Relaxed structures: Fm-3m Al(111) on P63/mmc Ti3SiC2(0001)

9 cells of Al(111) on 7 of Ti3SiC2(0001), with [01-1] along [5-4-10]; the film is strained by −3.9% and −3.9% in the plane and +3.0% along its normal. The learned potential PET-MAD placed the film on the substrate, for up to three pairs of terminations. DFT then relaxed up to 6 Å on each side of the interface, with the rest of the substrate held and the rest of the film rigid, and the same atoms of each slab alone.

The interface (Al54C28Si14Ti42), relaxed in r2SCAN+rVV10:
138
Lattice="-1.5331 7.9661 0 -6.1323 -5.3107 0 0 0 43.2" pbc="T T F"
Si -6.128 -5.303 6.65
Si -4.595 -2.647 6.65
Si -6.128 0.008 6.65
Si -3.062 0.008 6.65
Si -4.595 2.663 6.65
Si -1.529 2.663 6.65
Si -3.062 5.319 6.65
Ti -6.132 -3.54 8.79
Ti -4.599 -0.884 8.79
Ti -1.533 -0.884 8.79
Ti -6.132 1.771 8.79
Ti -3.066 1.771 8.79
Ti -4.599 4.427 8.79
Ti -1.533 4.427 8.79
C -6.132 -1.771 9.908
C -3.066 -1.771 9.908
C -4.599 0.885 9.908
C -1.533 0.885 9.908
C -6.132 3.54 9.908
C -3.066 3.54 9.908
C -1.533 6.195 9.908
Ti -4.599 -2.655 11.183
Ti -6.132 0.001 11.183
Ti -3.066 0.001 11.183
Ti 0 0.001 11.183
Ti -4.599 2.656 11.183
Ti -1.533 2.656 11.183
Ti -3.066 5.311 11.183
C -6.132 -3.541 12.47
C -4.599 -0.885 12.47
C -1.533 -0.885 12.47
C -6.132 1.77 12.47
C -3.066 1.77 12.47
C -4.599 4.426 12.47
C -1.533 4.426 12.47
Ti -6.132 -1.77 13.579
Ti -3.066 -1.77 13.579
Ti -4.599 0.885 13.579
Ti -1.533 0.885 13.579
Ti -6.132 3.54 13.579
Ti -3.066 3.54 13.579
Ti -1.533 6.196 13.579
Si -4.599 -2.655 15.603
Si -6.132 0 15.603
Si -3.066 0 15.603
Si 0 0 15.603
Si -4.599 2.655 15.603
Si -1.533 2.655 15.603
Si -3.066 5.311 15.603
Ti -6.132 -1.77 17.627
Ti -3.066 -1.77 17.627
Ti -4.599 0.885 17.627
Ti -1.533 0.885 17.627
Ti -6.132 3.54 17.627
Ti -3.066 3.54 17.627
Ti -1.533 6.196 17.627
C -6.132 -3.546 18.734
C -4.598 -0.892 18.725
C -1.527 -0.89 18.729
C -6.132 1.768 18.727
C -3.063 1.766 18.728
C -4.6 4.423 18.728
C -1.532 4.417 18.728
Ti -4.604 -2.662 20.008
Ti -6.134 -0.009 19.993
Ti -3.054 -0.008 19.996
Ti -1.529 2.639 20.012
Ti -7.655 2.656 20.019
Ti -4.596 2.656 19.994
Ti -3.059 5.305 19.985
C -6.137 -1.785 21.31
C -3.062 -1.764 21.278
C -4.59 0.876 21.256
C -1.516 0.866 21.329
C -6.131 3.548 21.327
C -3.067 3.522 21.282
C -1.507 6.187 21.289
Ti -6.139 -3.534 22.447
Ti -4.613 -0.867 22.351
Ti -1.507 -0.944 22.368
Ti -3.086 1.73 22.37
Ti -6.071 1.757 22.368
Ti -1.564 4.414 22.358
Ti -4.571 4.456 22.351
Al -2.978 5.246 24.64
Al -3.931 -1.999 24.707
Al -6.399 -0.947 24.724
Al -4.491 0.805 24.68
Al -2.298 2.712 24.737
Al -5.019 3.327 24.733
Al -2.005 0.064 24.79
Al -7.222 1.737 24.783
Al -5.987 -3.617 25.156
Al -2.421 -1.523 27.133
Al -3.431 3.791 27.107
Al -1.398 5.572 27.149
Al -4.971 -0.616 27.174
Al -2.929 1.131 27.175
Al -5.472 2.022 27.185
Al -4.438 -3.276 27.27
Al -0.378 0.23 27.267
Al -0.89 2.932 27.256
Al -5.454 -2.047 29.575
Al -3.41 -0.277 29.575
Al -5.965 0.608 29.575
Al -1.366 1.494 29.575
Al -3.921 2.379 29.575
Al -6.476 3.264 29.575
Al -1.877 4.149 29.575
Al -4.432 5.034 29.575
Al -2.388 6.804 29.575
Al -5.965 -3.522 31.941
Al -3.921 -1.752 31.941
Al -6.476 -0.867 31.941
Al -1.877 0.018 31.941
Al -4.432 0.904 31.941
Al -6.987 1.789 31.941
Al -2.388 2.674 31.941
Al -4.943 3.559 31.941
Al -2.899 5.329 31.941
Al -4.427 -3.229 34.304
Al -2.383 -1.458 34.304
Al -4.938 -0.573 34.304
Al -0.339 0.312 34.304
Al -2.894 1.197 34.304
Al -5.449 2.082 34.304
Al -0.85 2.967 34.304
Al -3.405 3.852 34.304
Al -1.361 5.622 34.304
Al -5.452 -2.046 36.667
Al -3.408 -0.276 36.667
Al -5.963 0.609 36.667
Al -1.364 1.494 36.667
Al -3.919 2.379 36.667
Al -6.474 3.264 36.667
Al -1.875 4.149 36.667
Al -4.43 5.034 36.667
Al -2.386 6.805 36.667

The strained slab of Fm-3m Al(111) alone (Al54), relaxed in r2SCAN+rVV10:
54
Lattice="-1.5331 7.9661 0 -6.1323 -5.3107 0 0 0 25.6" pbc="T T F"
Al -5.994 -3.734 6.813
Al -3.95 -1.964 6.813
Al -6.505 -1.079 6.813
Al -1.906 -0.194 6.813
Al -4.461 0.691 6.813
Al -7.016 1.576 6.813
Al -2.417 2.462 6.813
Al -4.972 3.347 6.813
Al -2.928 5.117 6.813
Al -4.437 -3.374 9.267
Al -2.393 -1.603 9.267
Al -4.948 -0.718 9.267
Al -0.349 0.167 9.267
Al -2.904 1.052 9.267
Al -5.459 1.937 9.267
Al -0.86 2.822 9.267
Al -3.415 3.707 9.267
Al -1.371 5.478 9.267
Al -5.436 -2.131 11.625
Al -3.392 -0.361 11.625
Al -5.947 0.524 11.625
Al -1.348 1.409 11.625
Al -3.903 2.294 11.625
Al -6.458 3.179 11.625
Al -1.859 4.065 11.625
Al -4.414 4.95 11.625
Al -2.37 6.72 11.625
Al -5.947 -3.606 13.991
Al -3.903 -1.836 13.991
Al -6.458 -0.951 13.991
Al -1.859 -0.066 13.991
Al -4.414 0.819 13.991
Al -6.969 1.704 13.991
Al -2.37 2.589 13.991
Al -4.925 3.474 13.991
Al -2.881 5.245 13.991
Al -4.409 -3.313 16.353
Al -2.365 -1.543 16.353
Al -4.92 -0.658 16.353
Al -0.321 0.227 16.353
Al -2.876 1.112 16.353
Al -5.431 1.997 16.353
Al -0.832 2.883 16.353
Al -3.387 3.768 16.353
Al -1.343 5.538 16.353
Al -5.434 -2.131 18.717
Al -3.39 -0.361 18.717
Al -5.945 0.524 18.717
Al -1.346 1.41 18.717
Al -3.901 2.295 18.717
Al -6.456 3.18 18.717
Al -1.857 4.065 18.717
Al -4.412 4.95 18.717
Al -2.368 6.72 18.717
